Relaxed point defects in BaMgGa (P4/nmm)

Each is one defect in a periodic cell, named by the atoms that it adds and removes. Nearby atoms may have rearranged, and its site needn't be the most stable one. Unless it was free, the lattice is the bulk crystal's, which may come from another functional.

One Ba vacancy (Ba15Ga16Mg16), relaxed in r2SCAN:
47
Lattice="0 -9.5659 8.0302 -9.5659 0 8.0302 -19.1319 -19.1319 16.0603" pbc="T T T"
Ba -3.587 -3.587 5.304
Ga -5.896 -5.896 6.495
Mg -6.073 -8.37 7.931
Mg -8.37 -6.073 7.931
Mg -1.228 -8.37 8.013
Mg -8.37 -1.228 8.013
Ga -3.603 -8.37 9.643
Ga -8.37 -3.603 9.643
Ga -8.37 -8.37 9.664
Ba -10.751 -10.751 10.701
Ba -5.99 -10.751 10.701
Ba -10.751 -5.99 10.701
Ba -13.153 -13.153 13.335
Ba -8.37 -13.152 13.366
Ba -13.152 -8.37 13.366
Ba -8.37 -8.37 13.351
Ga -15.556 -15.556 14.446
Ga -10.75 -10.75 14.446
Ga -10.844 -15.462 14.525
Ga -15.462 -10.844 14.525
Mg -15.513 -17.936 16.044
Mg -10.668 -17.936 15.961
Mg -17.936 -15.513 16.044
Mg -17.936 -10.668 15.961
Mg -13.219 -15.558 16.102
Mg -15.558 -13.219 16.102
Mg -10.749 -13.087 16.102
Mg -13.087 -10.749 16.102
Ga -17.936 -17.936 17.468
Ga -13.138 -17.936 17.674
Ga -13.153 -13.153 17.666
Ga -17.936 -13.138 17.674
Ba -20.2 -20.2 18.878
Ba -15.672 -20.2 18.878
Ba -20.2 -15.672 18.878
Ba -15.672 -15.672 18.878
Ba -17.936 -22.72 21.396
Ba -22.72 -17.936 21.396
Ga -20.316 -25.122 22.476
Ga -25.122 -20.316 22.476
Ga -20.41 -20.41 22.556
Mg -22.653 -25.124 24.132
Mg -20.315 -22.785 24.132
Mg -25.124 -22.653 24.132
Mg -22.785 -20.315 24.132
Ga -22.719 -22.719 25.696
Ba -25.121 -25.121 26.762

One Mg vacancy (Ba16Ga16Mg15), relaxed in r2SCAN:
47
Lattice="0 -9.5659 8.0302 -9.5659 0 8.0302 -19.1319 -19.1319 16.0603" pbc="T T T"
Ba -3.61 -3.635 5.292
Ga -5.979 -5.996 6.394
Mg -5.979 -8.37 8.03
Mg -1.309 -8.37 8.002
Mg -8.355 -5.994 8.03
Mg -3.602 -5.994 8.03
Mg -8.469 -1.295 8.03
Mg -5.979 -3.7 8.058
Ga -8.362 -3.61 9.65
Ga -8.353 -8.37 9.667
Ga -3.604 -8.37 9.667
Ba -10.714 -10.738 10.768
Ba -5.979 -10.738 10.777
Ba -10.714 -6.002 10.768
Ba -8.347 -13.201 13.322
Ba -13.176 -13.105 13.322
Ba -13.177 -8.37 13.313
Ba -8.217 -8.37 13.608
Ga -10.739 -15.552 14.441
Ga -10.785 -10.754 14.441
Ga -15.545 -10.745 14.424
Ga -15.545 -15.391 14.567
Mg -10.649 -17.936 16.032
Mg -18.035 -15.445 16.06
Mg -13.054 -15.445 16.06
Mg -10.762 -13.153 16.06
Mg -15.545 -13.04 16.088
Mg -17.921 -10.746 16.06
Mg -13.168 -10.746 16.06
Ga -18.09 -17.936 17.554
Ga -12.999 -17.936 17.554
Ga -17.928 -13.13 17.68
Ga -13.161 -13.13 17.68
Ba -15.545 -20.174 18.513
Ba -15.545 -15.698 18.513
Ba -20.375 -20.304 18.798
Ba -20.375 -15.568 18.798
Ba -17.912 -17.936 21.344
Ba -17.913 -22.671 21.352
Ba -22.872 -17.936 21.638
Ga -20.351 -25.118 22.471
Ga -20.304 -20.32 22.471
Ga -25.111 -20.482 22.597
Mg -20.328 -22.719 24.09
Mg -22.62 -20.427 24.09
Ga -22.727 -22.742 25.71
Ba -25.111 -25.135 26.837

One Ga vacancy (Ba16Ga15Mg16), relaxed in r2SCAN:
47
Lattice="0 -9.5659 8.0302 -9.5659 0 8.0302 -19.1319 -19.1319 16.0603" pbc="T T T"
Ba -3.587 -3.587 5.38
Ga -5.988 -5.988 6.429
Mg -1.256 -8.37 7.965
Mg -3.589 -5.996 8.026
Mg -5.996 -3.589 8.026
Mg -8.37 -1.256 7.965
Mg -5.924 -8.37 8.06
Mg -8.37 -5.924 8.06
Ga -8.37 -8.37 9.607
Ga -3.543 -8.37 9.674
Ga -8.37 -3.543 9.674
Ba -10.774 -10.774 10.738
Ba -5.967 -10.774 10.738
Ba -10.774 -5.967 10.738
Ba -8.37 -13.175 13.322
Ba -13.175 -8.37 13.322
Ba -8.37 -8.37 13.305
Ba -13.153 -13.153 13.41
Ga -15.554 -15.554 14.458
Ga -10.753 -15.554 14.459
Ga -15.554 -10.753 14.459
Ga -10.752 -10.752 14.458
Mg -15.484 -17.936 15.995
Mg -17.936 -15.484 15.995
Mg -10.817 -17.936 16.09
Mg -13.151 -15.562 16.056
Mg -15.562 -13.151 16.056
Mg -10.745 -13.155 16.056
Mg -17.936 -10.817 16.09
Mg -13.155 -10.745 16.056
Ga -13.153 -13.153 17.64
Ga -13.197 -17.936 17.704
Ga -17.936 -13.197 17.704
Ba -20.371 -20.371 18.776
Ba -15.501 -20.371 18.776
Ba -20.371 -15.501 18.776
Ba -15.501 -15.501 18.776
Ba -17.936 -22.698 21.352
Ba -22.698 -17.936 21.352
Ba -17.936 -17.936 21.545
Ga -20.318 -25.12 22.488
Ga -25.12 -20.318 22.488
Ga -20.319 -20.319 22.489
Mg -20.311 -22.717 24.086
Mg -22.717 -20.311 24.086
Ga -22.719 -22.719 25.671
Ba -25.099 -25.099 26.798
